Relaxed structures from a DFT study of interstitial H near the interface of SiO2 on the polar faces of Al0.25Ga0.75N

They can include metastable forms and reference structures, such as a clean host or a free molecule. Learned potentials proposed many of the starting structures, and made any amorphous part.

A periodic cell (Al20Ga59H7N75O73Si33, charge -1), relaxed in r2SCAN:
267
Lattice="11.4786 0 0 -0.4415 11.4701 0 0.8757 -0.6175 24.9292" pbc="T T T"
N 2.289 8.836 0.416
N 8.494 7.163 0.486
N 5.437 7.914 0.649
N 4.616 11.058 0.555
N 9.405 4.145 0.694
N 6.246 4.886 0.744
N 3.29 5.729 0.728
N 0.167 6.442 0.719
N 1.871 0.412 0.834
N 10.72 9.553 0.802
N 7.768 10.325 0.834
N 10.378 1.123 0.935
N 7.22 1.887 0.875
N 4.13 2.721 0.915
N 1.031 3.382 0.862
Ga 10.29 7.706 1.237
Ga 4.1 9.283 1.184
Al 1.019 10.06 1.243
Ga 3.74 0.867 1.273
Ga 8.032 5.397 1.262
Ga 1.923 7.053 1.305
Ga 7.217 8.509 1.302
Ga 6.764 0.07 1.378
Ga 9.01 2.378 1.419
Ga 2.782 3.982 1.437
Ga 11.158 4.693 1.356
Al 5.022 6.171 1.375
Al 9.471 10.846 1.44
Al 0.603 1.638 1.486
Ga 5.905 3.162 1.501
N 4.167 9.159 3.127
N 1.011 9.961 3.119
N 3.737 0.932 3.215
N 8.039 5.439 3.248
N 10.268 7.705 3.213
N 6.727 0.07 3.321
N 0.645 1.62 3.344
N 11.177 4.69 3.299
N 5.016 6.201 3.277
N 1.984 7.067 3.285
N 7.174 8.471 3.252
N 9.416 10.792 3.311
N 8.972 2.393 3.361
N 5.919 3.207 3.412
N 2.802 4.024 3.367
Al 5.434 7.975 3.842
Ga 10.762 9.495 3.845
Ga 2.021 0.247 3.899
Ga 10.338 1.112 3.934
Ga 4.12 2.672 3.93
Ga 9.397 4.201 3.927
Al 6.324 4.969 3.922
Al 3.256 5.779 3.913
Ga 0.188 6.496 3.879
Ga 8.519 7.213 3.893
Al 2.418 8.909 3.919
Ga 7.632 10.275 3.917
Ga 4.45 10.98 3.94
Ga 7.195 1.848 3.968
Ga 1.036 3.418 3.951
H 2.817 10.479 4.529
N 6.326 4.97 5.823
N 3.235 5.745 5.824
N 5.413 8.026 5.771
N 10.78 9.51 5.807
N 1.911 0.365 5.869
N 10.312 1.112 5.875
N 7.194 1.84 5.911
N 4.115 2.642 5.883
N 0.992 3.448 5.888
N 9.441 4.211 5.879
N 0.181 6.442 5.864
N 8.524 7.242 5.853
N 2.395 8.684 5.89
N 7.63 10.305 5.883
N 4.636 11.013 5.942
Al 1.922 6.957 6.446
Ga 9.438 10.774 6.443
Al 6.78 0.088 6.496
Ga 3.701 0.826 6.477
Ga 0.606 1.63 6.481
Ga 8.978 2.396 6.455
Ga 5.895 3.18 6.485
Ga 2.784 3.947 6.452
Al 11.18 4.694 6.455
Ga 8.08 5.461 6.517
Ga 5.01 6.248 6.496
Ga 10.308 7.743 6.453
Ga 7.172 8.505 6.49
Al 4.137 9.255 6.459
Ga 1.071 10.027 6.453
N 11.182 4.662 8.347
N 6.776 0.107 8.401
N 3.675 0.881 8.449
N 0.643 1.581 8.435
N 8.978 2.383 8.383
N 5.867 3.223 8.45
N 2.814 3.908 8.398
N 1.928 6.937 8.36
N 10.277 7.766 8.41
N 4.187 9.222 8.383
N 1.067 10.088 8.434
N 9.443 10.764 8.391
N 8.038 5.439 8.477
N 5.065 6.241 8.505
N 7.136 8.476 8.467
Al 4.12 2.668 8.944
Ga 0.11 6.455 8.947
Ga 2.384 8.752 8.906
Al 1.954 0.366 9.037
Ga 10.308 1.1 8.976
Ga 7.212 1.908 9.029
Ga 1.034 3.389 9.041
Ga 9.418 4.16 9.024
Ga 3.284 5.669 9.036
Ga 7.664 10.275 9.004
Ga 4.569 11.037 9.018
Al 6.323 4.945 9.134
Ga 8.516 7.237 9.103
Ga 10.781 9.531 9.068
Al 5.427 8.002 9.155
N 4.09 2.721 10.789
N 10.301 1.115 10.887
N 9.437 4.098 10.941
N 0.151 6.484 10.876
N 2.365 8.683 10.854
N 7.696 10.283 10.928
N 1.986 0.382 10.998
N 7.26 1.912 10.984
N 0.998 3.307 10.993
N 3.211 5.712 11.03
N 4.538 11.016 11.022
N 6.321 4.926 11.103
N 8.539 7.237 11.051
N 10.826 9.569 11.077
Al 1.88 6.946 11.158
N 5.349 8.072 11.156
Ga 6.796 0.109 11.525
Ga 3.797 0.985 11.477
Ga 11.204 4.668 11.526
Ga 9.437 10.825 11.524
Al 0.552 1.537 11.562
Al 9.023 2.364 11.566
Ga 5.825 3.077 11.586
Ga 1.176 10.041 11.551
Ga 2.753 3.885 11.665
Ga 8.166 5.403 11.666
Ga 10.332 7.734 11.746
Ga 7.223 8.534 11.693
Al 3.947 9.328 11.659
Ga 4.98 6.209 11.803
O 5.102 1.991 13.047
O 2.7 9.734 13.114
O 11.722 0.964 13.187
H 2.804 3.774 13.185
O 6.956 -0.068 13.298
O 9.311 2.131 13.262
O 11.399 5.127 13.27
H 10.53 7.852 13.261
O 8.702 5.261 13.388
O 7.536 8.909 13.465
O 5.001 6.034 13.636
O 9.101 11.034 13.758
Si 10.304 1.08 13.965
Si 7.517 10.406 14.044
Si 10.094 5.235 14.193
Si 5.232 2.28 14.651
O 3.303 7.702 14.65
Si 3.025 9.284 14.685
O 6.406 3.423 14.786
O 4.407 10.062 14.923
Si 4.162 6.357 14.971
O 3.757 2.719 15.159
O 10.165 4.003 15.235
O 10.116 6.549 15.182
O 3.013 5.235 15.256
O 10.639 1.458 15.502
O 5.642 1.028 15.58
O 6.941 10.474 15.569
O 1.171 3.237 15.683
Si 2.706 3.748 15.824
O 1.898 9.554 15.818
O 7.775 5.587 15.91
Si 5.399 10.925 15.863
Si 11.084 2.953 16.013
Si 7.145 4.072 16.082
O 5.072 6.578 16.338
Si 8.97 6.668 16.297
O 8.652 8.265 16.528
O 10.93 9.666 16.648
O 8.156 3.002 16.754
O 5.948 4.266 17.165
Si 0.979 9.399 17.161
O 2.988 3.78 17.395
Si 9.484 9.397 17.357
O 4.918 10.568 17.357
O 10.648 3.062 17.584
O 8.62 10.746 17.639
Si 5.608 5.766 17.673
O 9.49 6.182 17.754
O 1.079 7.938 17.904
Si 9.094 2.966 18.089
O 1.451 10.541 18.234
O 6.937 6.283 18.5
Si 3.141 4.614 18.748
O 4.399 5.643 18.728
Si 5.388 -0.451 18.91
O 8.912 1.589 18.892
Si 8.449 5.785 18.934
O 9.892 8.913 18.853
Si 8.488 0.042 18.974
O 1.837 5.546 18.96
O 4.492 0.895 19.096
O 8.602 4.17 19.074
O 6.913 -0.048 19.18
Si 1.391 7.071 19.27
Si 1.701 -0.365 19.76
O 3.404 3.441 19.813
O 4.467 9.73 19.788
O 2.112 1.186 19.957
O 2.618 7.823 19.999
Si 3.599 1.859 20.072
Si 9.973 9.841 20.194
O 11.203 10.878 20.173
O 8.921 6.506 20.293
O 11.589 6.884 20.263
O 8.67 10.775 20.278
Si 3.285 9.11 20.719
O 2.164 10.274 20.805
Si 10.209 7.123 21.068
O 10.081 8.718 21.328
O 4.371 1.893 21.482
O 5.784 -0.275 22.073
O 3.649 8.65 22.235
Si 5.264 1.148 22.585
O 10.123 6.452 22.566
O 6.168 8.622 23.124
O 1.552 7.305 23.216
O 6.476 1.921 23.339
O 5.345 4.151 23.265
O 11.489 4.276 23.295
O 2.76 4.7 23.343
O 10.21 1.912 23.381
O 8.791 4.093 23.379
O 7.42 6.243 23.36
O 8.206 -0.573 23.531
O 1.547 0.876 23.455
O 4.702 6.587 23.51
Si 2.692 8.376 23.544
Ga 6.021 10.357 23.52
O 8.757 8.323 23.565
O 2.001 9.865 23.638
O 10.333 10.356 23.599
O 4.127 0.661 23.71
Ga 7.03 3.702 23.734
Ga 1.201 5.571 23.701
Si 8.969 6.735 23.678
Si 10.219 3.454 23.808
Si 6.168 7.221 23.811
Ga 11.292 0.59 23.891
Si 4.208 5.07 23.861
Si 2.713 -0.052 24.012
Si 8.864 9.857 23.993
H 11.508 9.02 24.712
H 8.06 1.232 24.778
H 5.092 2.186 24.834
H 1.934 2.748 24.766

A periodic cell (Al20Ga59H7N75O73Si33, charge -1), relaxed in r2SCAN:
267
Lattice="11.4786 0 0 -0.4415 11.4701 0 0.8757 -0.6175 24.9292" pbc="T T T"
N 2.289 8.834 0.43
N 8.491 7.166 0.479
N 4.616 11.056 0.56
N 9.395 4.148 0.679
N 6.239 4.881 0.735
N 3.284 5.713 0.709
N 0.155 6.44 0.705
N 5.417 7.922 0.666
N 1.863 0.407 0.844
N 7.22 1.897 0.848
N 1.026 3.39 0.84
N 10.756 9.554 0.829
N 7.784 10.318 0.817
N 10.367 1.133 0.91
N 4.129 2.7 0.932
Ga 10.286 7.707 1.241
Ga 4.089 9.292 1.205
Ga 6.788 0.078 1.333
Ga 3.732 0.851 1.282
Ga 11.145 4.693 1.345
Ga 8.025 5.4 1.262
Ga 1.915 7.03 1.275
Ga 7.217 8.508 1.295
Al 1.05 10.058 1.289
Ga 9.003 2.384 1.411
Ga 2.778 3.97 1.425
Al 5.014 6.16 1.363
Al 9.489 10.85 1.415
Al 0.585 1.652 1.453
Ga 5.907 3.157 1.501
N 3.705 0.868 3.242
N 8.028 5.447 3.243
N 10.267 7.719 3.213
N 7.157 8.478 3.229
N 4.106 9.221 3.188
N 1.109 9.979 3.198
N 6.769 0.077 3.269
N 0.619 1.647 3.311
N 8.961 2.397 3.35
N 11.16 4.689 3.286
N 5 6.195 3.252
N 1.97 7.016 3.257
N 9.465 10.796 3.276
N 5.908 3.19 3.409
N 2.798 3.997 3.352
Al 5.419 7.969 3.838
Ga 1.944 0.33 3.874
Ga 10.319 1.12 3.929
Ga 4.114 2.651 3.941
Ga 1.023 3.435 3.948
Ga 9.379 4.203 3.934
Al 6.314 4.962 3.923
Al 3.258 5.746 3.908
Ga 0.159 6.484 3.884
Ga 8.5 7.227 3.914
Al 2.4 8.764 3.904
Ga 10.786 9.501 3.865
Ga 7.677 10.273 3.883
Ga 4.553 11.031 3.88
Ga 7.197 1.842 3.992
N 5.398 7.947 5.711
N 1.914 0.348 5.817
N 6.324 4.943 5.817
N 3.218 5.75 5.808
N 2.449 8.748 5.826
N 10.799 9.508 5.811
N 7.709 10.325 5.796
N 4.52 11.075 5.798
N 10.319 1.124 5.861
N 7.171 1.776 5.923
N 4.099 2.665 5.879
N 0.985 3.449 5.877
N 9.428 4.208 5.878
N 0.184 6.456 5.855
N 8.499 7.262 5.861
Al 1.939 7.002 6.422
Ga 1.089 10.02 6.448
Ga 9.453 10.783 6.43
Al 6.723 -0.063 6.518
Ga 3.676 0.857 6.458
Ga 0.605 1.628 6.47
Ga 8.95 2.377 6.457
Ga 5.901 3.151 6.488
Ga 2.771 3.965 6.455
Al 11.172 4.699 6.453
Ga 8.068 5.477 6.518
Ga 5.007 6.227 6.485
Ga 10.283 7.747 6.456
Ga 7.095 8.586 6.52
Al 4.289 9.301 6.494
H 5.872 9.794 7.109
N 11.179 4.663 8.34
N 1.922 6.953 8.331
N 6.762 0.143 8.436
N 3.667 0.883 8.43
N 0.643 1.576 8.417
N 8.975 2.385 8.381
N 5.858 3.229 8.45
N 2.806 3.915 8.396
N 10.278 7.763 8.41
N 4.133 9.215 8.433
N 1.055 10.092 8.424
N 9.426 10.765 8.38
N 8.035 5.435 8.478
N 5.057 6.244 8.498
N 7.157 8.445 8.52
Al 4.114 2.671 8.94
Ga 0.117 6.458 8.938
Ga 2.357 8.752 8.931
Al 1.952 0.364 9.034
Ga 10.3 1.098 8.968
Ga 7.206 1.92 9.038
Ga 1.028 3.388 9.034
Ga 9.413 4.16 9.018
Ga 3.274 5.684 9.029
Ga 7.64 10.273 9.007
Ga 4.562 11.033 9.034
Al 6.316 4.951 9.13
Ga 8.523 7.226 9.122
Ga 10.765 9.534 9.057
Al 5.42 8.006 9.165
N 4.083 2.72 10.784
N 10.297 1.118 10.881
N 9.432 4.099 10.937
N 0.15 6.478 10.869
N 2.341 8.678 10.881
N 7.687 10.288 10.935
N 1.98 0.383 10.993
N 7.257 1.923 10.998
N 0.992 3.304 10.985
N 3.202 5.716 11.027
N 4.527 11.021 11.036
N 6.313 4.931 11.103
N 8.545 7.232 11.074
N 10.815 9.572 11.068
Al 1.869 6.942 11.19
N 5.34 8.073 11.17
Ga 6.789 0.116 11.529
Ga 3.791 0.989 11.487
Ga 11.197 4.667 11.517
Ga 9.428 10.827 11.514
Al 0.547 1.536 11.558
Al 9.02 2.368 11.567
Ga 5.818 3.082 11.584
Ga 1.159 10.046 11.554
Ga 2.747 3.886 11.656
Ga 8.16 5.399 11.671
Ga 10.336 7.735 11.748
Ga 7.221 8.534 11.695
Al 3.935 9.331 11.666
Ga 4.974 6.212 11.804
O 5.085 1.991 13.046
O 2.703 9.746 13.126
O 11.724 0.959 13.185
H 2.792 3.778 13.177
O 6.951 -0.063 13.305
O 9.321 2.135 13.262
O 11.387 5.122 13.265
H 10.579 7.859 13.257
O 8.688 5.235 13.395
O 7.534 8.912 13.469
O 4.988 6.029 13.639
O 9.098 11.036 13.762
Si 10.306 1.077 13.964
Si 7.515 10.41 14.046
Si 10.084 5.226 14.192
Si 5.221 2.273 14.65
O 3.283 7.695 14.654
Si 3.023 9.281 14.69
O 6.397 3.416 14.788
O 4.414 10.038 14.94
Si 4.149 6.355 14.973
O 3.748 2.714 15.161
O 10.164 4.004 15.245
O 10.101 6.547 15.173
O 3.004 5.23 15.264
O 10.639 1.455 15.503
O 5.628 1.021 15.578
O 6.944 10.479 15.575
O 1.166 3.232 15.694
Si 2.701 3.743 15.83
O 1.896 9.556 15.823
O 7.763 5.585 15.912
Si 5.399 10.92 15.867
Si 11.079 2.948 16.018
Si 7.136 4.068 16.081
O 5.06 6.577 16.341
Si 8.961 6.666 16.292
O 8.646 8.263 16.529
O 10.924 9.666 16.652
O 8.148 3 16.756
O 5.94 4.264 17.166
Si 0.975 9.4 17.162
O 2.989 3.771 17.401
Si 9.478 9.394 17.358
O 4.921 10.573 17.364
O 10.641 3.054 17.589
O 8.614 10.743 17.647
Si 5.6 5.764 17.672
O 9.483 6.179 17.75
O 1.074 7.938 17.907
Si 9.086 2.963 18.09
O 1.446 10.54 18.237
O 6.93 6.282 18.499
Si 3.138 4.611 18.75
O 4.395 5.64 18.732
Si 5.385 -0.449 18.916
O 8.903 1.588 18.898
Si 8.442 5.782 18.929
O 9.887 8.909 18.854
Si 8.483 0.039 18.981
O 1.833 5.545 18.957
O 4.489 0.897 19.107
O 8.595 4.169 19.075
O 6.908 -0.049 19.197
Si 1.386 7.068 19.268
Si 1.694 -0.367 19.761
O 3.396 3.442 19.822
O 4.459 9.731 19.792
O 2.104 1.185 19.959
O 2.61 7.82 20.005
Si 3.589 1.86 20.077
Si 9.969 9.838 20.193
O 11.197 10.878 20.175
O 8.912 6.506 20.29
O 11.584 6.876 20.263
O 8.666 10.772 20.284
Si 3.277 9.109 20.72
O 2.156 10.273 20.809
Si 10.202 7.119 21.062
O 10.081 8.714 21.327
O 4.349 1.89 21.495
O 5.779 -0.272 22.074
O 3.646 8.651 22.237
Si 5.251 1.147 22.589
O 10.114 6.446 22.561
O 6.158 8.622 23.13
O 5.343 4.161 23.236
O 1.55 7.307 23.225
O 6.457 1.922 23.35
O 11.481 4.271 23.279
O 2.751 4.701 23.325
O 10.201 1.914 23.358
O 8.781 4.095 23.364
O 7.405 6.245 23.38
O 8.205 -0.578 23.532
O 1.545 0.874 23.465
O 4.687 6.592 23.516
O 8.747 8.319 23.546
Si 2.691 8.377 23.546
Ga 6.018 10.357 23.515
O 1.999 9.861 23.639
O 10.34 10.35 23.592
O 4.124 0.651 23.723
Ga 7.021 3.706 23.727
Ga 1.189 5.568 23.686
Si 8.961 6.733 23.673
Si 10.208 3.455 23.792
Si 4.2 5.065 23.841
Si 6.153 7.225 23.823
Ga 11.28 0.593 23.869
Si 2.708 -0.06 24.017
Si 8.87 9.849 23.979
H 1.928 2.766 24.744
H 11.588 9.016 24.736
H 8.062 1.26 24.752
H 5.097 2.143 24.85

A periodic cell (Al20Ga59H7N75O73Si33, charge -1), relaxed in r2SCAN:
267
Lattice="11.4786 0 0 -0.4415 11.4701 0 0.8757 -0.6175 24.9292" pbc="T T T"
N 2.292 8.825 0.442
N 8.488 7.184 0.489
N 9.407 4.173 0.648
N 4.59 11.049 0.553
N 3.295 5.702 0.731
N 0.16 6.434 0.701
N 5.42 7.926 0.691
N 7.22 1.899 0.834
N 6.243 4.879 0.753
N 10.762 9.543 0.799
N 7.776 10.327 0.807
N 1.859 0.408 0.862
N 10.365 1.127 0.894
N 1.031 3.375 0.859
N 4.142 2.686 0.965
Ga 10.291 7.704 1.233
Ga 4.087 9.291 1.22
Ga 6.767 0.079 1.312
Ga 3.729 0.84 1.315
Ga 11.153 4.688 1.343
Ga 8.032 5.408 1.256
Ga 1.918 7.019 1.274
Ga 7.219 8.533 1.333
Al 1.046 10.055 1.282
Ga 9.01 2.402 1.368
Ga 2.786 3.955 1.442
Al 5.024 6.163 1.387
Al 9.492 10.837 1.393
Al 0.566 1.64 1.484
Ga 5.925 3.151 1.533
N 6.677 0.065 3.223
N 8.03 5.475 3.242
N 10.281 7.702 3.21
N 4.094 9.206 3.219
N 1.113 9.97 3.196
N 9.505 10.735 3.236
N 3.69 0.852 3.287
N 0.578 1.628 3.341
N 8.989 2.493 3.275
N 11.183 4.694 3.285
N 5.01 6.213 3.286
N 1.974 7.003 3.26
N 7.163 8.523 3.273
N 5.934 3.179 3.438
N 2.806 3.984 3.373
Ga 10.793 9.483 3.847
Ga 1.914 0.33 3.879
Ga 4.139 2.642 3.949
Ga 1.017 3.41 3.949
Ga 9.393 4.236 3.91
Al 6.326 4.959 3.925
Al 3.265 5.738 3.91
Ga 0.167 6.474 3.876
Ga 8.503 7.252 3.89
Al 5.437 7.995 3.866
Al 2.382 8.749 3.882
Ga 7.683 10.406 3.947
Ga 4.54 11.011 3.9
Ga 10.2 1.088 3.959
Ga 7.294 1.786 3.993
H 8.532 0.591 4.573
N 1.944 0.335 5.832
N 6.319 4.979 5.827
N 3.228 5.755 5.818
N 5.407 8.019 5.784
N 2.401 8.734 5.816
N 10.77 9.51 5.809
N 10.357 1.12 5.918
N 4.104 2.65 5.896
N 0.995 3.447 5.886
N 9.44 4.207 5.87
N 0.184 6.448 5.858
N 8.522 7.233 5.853
N 7.606 10.259 5.936
N 4.599 11.005 5.882
N 7.154 1.866 5.959
Al 1.923 6.98 6.422
Al 4.142 9.255 6.447
Ga 1.05 10.03 6.448
Ga 9.418 10.784 6.448
Al 6.77 0.087 6.488
Ga 3.705 0.836 6.474
Ga 0.632 1.624 6.483
Ga 8.973 2.384 6.456
Ga 5.883 3.197 6.499
Ga 2.775 3.958 6.453
Al 11.177 4.69 6.452
Ga 8.081 5.453 6.513
Ga 5.006 6.247 6.5
Ga 10.297 7.742 6.453
Ga 7.17 8.482 6.509
N 11.18 4.664 8.344
N 1.927 6.958 8.332
N 6.757 0.103 8.395
N 3.673 0.882 8.442
N 0.659 1.579 8.437
N 8.976 2.384 8.388
N 2.807 3.918 8.399
N 10.274 7.766 8.409
N 4.178 9.228 8.371
N 1.066 10.091 8.425
N 9.439 10.762 8.399
N 5.854 3.234 8.467
N 8.034 5.438 8.478
N 5.056 6.245 8.507
N 7.129 8.464 8.487
Al 4.112 2.675 8.947
Ga 0.113 6.459 8.939
Ga 2.38 8.758 8.912
Al 1.958 0.365 9.046
Ga 10.312 1.102 8.966
Ga 7.203 1.909 9.018
Ga 1.032 3.391 9.042
Ga 9.413 4.161 9.022
Ga 3.275 5.68 9.032
Ga 7.654 10.272 8.995
Ga 4.561 11.039 9.027
Al 6.318 4.951 9.139
Ga 8.514 7.232 9.11
Ga 10.776 9.531 9.066
Al 5.419 8.002 9.157
N 4.079 2.722 10.79
N 10.3 1.118 10.881
N 9.432 4.101 10.941
N 0.151 6.485 10.869
N 2.361 8.685 10.855
N 7.689 10.285 10.924
N 1.986 0.382 11.003
N 7.254 1.912 10.979
N 0.992 3.308 10.994
N 3.202 5.718 11.028
N 4.531 11.017 11.025
N 6.315 4.931 11.108
N 8.538 7.238 11.058
N 10.825 9.57 11.075
Al 1.874 6.95 11.175
N 5.34 8.075 11.158
Ga 6.793 0.111 11.523
Ga 3.796 0.99 11.493
Ga 11.198 4.67 11.523
Ga 9.432 10.827 11.511
Al 0.548 1.537 11.562
Al 9.018 2.364 11.558
Ga 5.82 3.078 11.578
Ga 1.171 10.043 11.559
Ga 2.746 3.889 11.664
Ga 8.161 5.404 11.669
Ga 10.331 7.735 11.745
Ga 7.219 8.536 11.691
Al 3.942 9.33 11.663
Ga 4.974 6.212 11.805
O 5.088 1.985 13.043
O 2.689 9.733 13.117
O 11.715 0.959 13.186
H 2.797 3.786 13.184
O 6.945 -0.07 13.298
O 9.305 2.129 13.256
O 11.393 5.134 13.267
H 10.55 7.852 13.259
O 8.695 5.26 13.39
O 7.528 8.909 13.464
O 4.988 6.034 13.637
O 9.089 11.034 13.762
Si 10.295 1.077 13.962
Si 7.508 10.406 14.045
Si 10.088 5.236 14.192
Si 5.22 2.276 14.648
O 3.286 7.698 14.653
Si 3.013 9.28 14.689
O 6.393 3.421 14.782
O 4.395 10.057 14.928
Si 4.149 6.355 14.973
O 3.744 2.714 15.155
O 10.159 4.002 15.232
O 10.107 6.549 15.183
O 3.003 5.231 15.26
O 10.629 1.457 15.5
O 5.631 1.026 15.577
O 6.928 10.472 15.57
O 1.161 3.233 15.685
Si 2.697 3.744 15.826
O 1.885 9.55 15.82
O 7.763 5.584 15.908
Si 5.387 10.923 15.866
Si 11.074 2.95 16.013
Si 7.134 4.069 16.078
O 5.059 6.577 16.34
Si 8.958 6.666 16.296
O 8.639 8.262 16.526
O 10.919 9.663 16.649
O 8.145 3 16.749
O 5.937 4.263 17.161
Si 0.967 9.395 17.164
O 2.981 3.772 17.396
Si 9.472 9.393 17.356
O 4.903 10.574 17.36
O 10.636 3.059 17.582
O 8.609 10.743 17.639
Si 5.596 5.762 17.673
O 9.477 6.18 17.753
O 1.065 7.934 17.908
Si 9.081 2.963 18.085
O 1.442 10.536 18.236
O 6.925 6.28 18.5
Si 3.13 4.608 18.748
O 4.388 5.636 18.729
Si 5.377 -0.452 18.916
O 8.898 1.585 18.889
Si 8.437 5.78 18.933
O 9.88 8.908 18.852
Si 8.478 0.037 18.975
O 1.825 5.541 18.956
O 4.487 0.895 19.115
O 8.588 4.166 19.07
O 6.903 -0.056 19.184
Si 1.378 7.064 19.272
Si 1.691 -0.372 19.762
O 3.389 3.438 19.817
O 4.454 9.725 19.787
O 2.099 1.18 19.958
O 2.605 7.815 20.002
Si 3.583 1.857 20.083
Si 9.963 9.836 20.192
O 11.192 10.875 20.172
O 8.907 6.5 20.294
O 11.577 6.873 20.267
O 8.661 10.771 20.278
Si 3.274 9.103 20.72
O 2.151 10.265 20.809
Si 10.195 7.117 21.069
O 10.075 8.712 21.323
O 4.337 1.896 21.502
O 5.751 -0.27 22.076
O 3.65 8.641 22.232
Si 5.24 1.153 22.598
O 10.104 6.454 22.571
O 6.146 8.616 23.142
O 5.352 4.167 23.244
O 11.483 4.287 23.237
O 1.561 7.305 23.226
O 10.217 1.926 23.344
O 2.759 4.692 23.345
O 6.452 1.922 23.352
O 8.775 4.091 23.353
O 7.401 6.247 23.403
O 8.178 -0.576 23.526
O 1.55 0.863 23.456
O 4.683 6.592 23.545
O 8.733 8.331 23.533
Ga 5.992 10.353 23.514
Si 2.706 8.37 23.552
O 10.319 10.36 23.57
O 4.121 0.671 23.741
Ga 7.024 3.699 23.743
Ga 1.195 5.564 23.682
Si 8.954 6.751 23.685
O 2.028 9.861 23.654
Si 10.215 3.47 23.768
Si 6.151 7.226 23.846
Ga 11.284 0.594 23.86
Si 4.208 5.059 23.862
Si 2.712 -0.056 24.033
Si 8.852 9.86 23.971
H 8.04 1.266 24.739
H 11.606 8.989 24.705
H 1.938 2.737 24.763
H 5.116 2.116 24.882
